Relaxed surfaces of BO2H (Pca21)

Miller indices refer to the conventional cell with roughly a = 4.6 Å, b = 5.6 Å, c = 4.1 Å. A slab's termination, or an adsorbate's site, needn't be the most stable one. Unless it was free, the lattice is the bulk crystal's, which may come from another functional.

A (010) slab (8 B, 8 H and 16 O atoms), relaxed in r2SCAN+rVV10:
32
Lattice="4.1319 0 0 0 4.6148 0 0 0 23.9235" pbc="T T F"
O 2.522 0.626 6.468
O 0.456 1.681 6.468
B 3.824 0.641 6.874
B 1.758 1.666 6.874
O 2.223 2.602 7.75
O 0.157 4.32 7.75
H 1.534 3.278 7.931
H 3.6 3.644 7.931
H 1.136 0.229 9.517
H 3.202 2.079 9.517
O 4.018 2.309 9.982
O 1.952 4.613 9.982
B 3.759 2.713 11.286
B 1.693 4.209 11.286
O 2.321 2.864 11.618
O 0.255 4.058 11.618
O 2.321 0.556 12.305
O 0.255 1.751 12.305
B 3.759 0.406 12.638
B 1.693 1.902 12.638
O 4.018 0.001 13.942
O 1.952 2.306 13.942
H 1.136 2.536 14.406
H 3.202 4.386 14.406
H 1.534 0.971 15.992
H 3.6 1.337 15.992
O 2.223 0.294 16.173
O 0.157 2.013 16.173
B 3.824 2.948 17.049
B 1.758 3.974 17.049
O 2.522 2.933 17.456
O 0.456 3.989 17.456

A (210) slab (20 B, 20 H and 40 O atoms), relaxed in r2SCAN+rVV10:
80
Lattice="4.1319 0 0 0 12.2993 0 0 0 23.8702" pbc="T T F"
O 2.296 7.806 5.983
H 3.263 7.826 6.053
O 3.991 2.307 6.812
H 3.451 3.088 6.967
O 0.386 7.099 7.107
B 1.712 7.296 7.063
O 0.317 0.088 7.483
B 3.821 1.324 7.755
B 1.586 12.195 7.854
O 2.11 10.965 8.047
O 2.365 1.065 8.159
B 3.89 6.504 8.234
H 1.378 10.318 8.162
O 4.078 5.125 8.309
O 2.431 6.931 8.265
H 1.291 3.948 8.542
O 2.061 3.404 8.807
H 3.379 4.611 8.758
H 3.438 10.175 8.776
O 0.016 9.527 8.98
B 1.738 2.094 9.136
O 0.301 1.813 9.188
O 0.34 7.237 9.502
B 1.782 7.03 9.694
B 3.865 8.545 9.92
O 2.415 8.312 10.204
B 3.837 1.259 10.425
O 2.389 1.637 10.445
O 2.094 5.932 10.471
O 4.097 12.189 10.536
H 1.335 5.334 10.668
H 1.284 11.085 10.842
H 3.36 11.635 10.869
H 3.397 5.021 11.014
O 2.05 10.535 11.12
O 0.006 4.395 11.179
O 0.343 8.833 11.295
B 1.786 9.185 11.293
O 0.324 2.058 11.575
B 1.777 1.839 11.813
B 3.843 3.355 12.057
O 2.39 3.137 12.295
B 3.852 8.309 12.577
O 2.409 8.661 12.575
O 2.071 0.8 12.691
O 4.116 6.959 12.751
H 1.331 0.173 12.856
H 1.294 5.858 13.002
H 3.35 6.409 13.028
H 3.401 12.16 13.203
O 2.031 5.305 13.334
O 0.323 3.557 13.426
B 1.771 3.936 13.445
O 0.028 11.562 13.399
O 0.349 9.181 13.666
B 1.799 8.949 13.95
B 3.848 10.464 14.176
O 2.405 10.256 14.368
B 3.804 3.101 14.734
O 2.367 3.382 14.683
O 2.082 7.967 14.89
H 1.313 0.584 15.113
O 4.127 1.791 15.063
H 1.372 7.319 15.094
H 3.357 1.247 15.328
O 2.012 0.07 15.561
O 0.365 10.563 15.605
B 1.824 10.99 15.636
O 0.299 4.13 15.711
H 3.444 7.176 15.708
O 0.044 6.529 15.824
B 3.652 5.299 16.016
B 1.755 3.871 16.115
O 2.383 5.106 16.388
B 3.778 10.198 16.807
O 2.452 10.395 16.764
H 1.385 2.106 16.903
O 1.925 2.888 17.058
H 1.197 9.668 17.817
O 0.23 9.688 17.887

A (100) slab (12 B, 12 H and 24 O atoms), relaxed in r2SCAN+rVV10:
48
Lattice="4.1319 0 0 0 5.7003 0 0 0 25.8209" pbc="T T F"
H 1.398 2.671 6.518
O 0.347 0.484 6.688
O 2.118 2.035 6.715
O 4.085 3.872 6.936
B 1.611 0.816 6.97
H 3.413 3.192 7.117
B 3.86 5.151 7.425
O 2.395 5.517 7.673
O 0.327 5.278 8.924
B 1.766 4.994 9.011
H 1.318 3.061 9.233
O 2.084 3.67 9.263
O 4.12 1.884 9.403
H 3.396 2.537 9.507
B 3.855 0.587 9.841
O 2.407 0.251 10.007
O 0.339 0.297 11.213
B 1.783 0.616 11.347
H 1.304 2.55 11.643
O 2.056 1.925 11.722
O 4.115 3.694 11.746
H 3.374 3.057 11.843
B 3.85 4.992 12.157
O 2.407 5.324 12.31
O 0.341 5.324 13.511
B 1.784 4.992 13.664
H 1.308 3.057 13.978
O 4.122 1.925 14.099
O 2.049 3.694 14.075
H 3.37 2.55 14.178
B 3.849 0.616 14.474
O 2.405 0.297 14.607
O 0.341 0.251 15.814
B 1.789 0.587 15.98
H 1.33 2.537 16.314
O 2.054 1.884 16.418
H 3.384 3.061 16.588
O 0.018 3.67 16.558
B 3.832 4.994 16.81
O 2.393 5.278 16.897
O 0.33 5.517 18.148
B 1.794 5.151 18.396
H 1.347 3.192 18.703
B 3.677 0.816 18.85
O 2.019 3.872 18.885
O 2.412 0.484 19.133
O 0.052 2.035 19.106
H 3.464 2.671 19.303
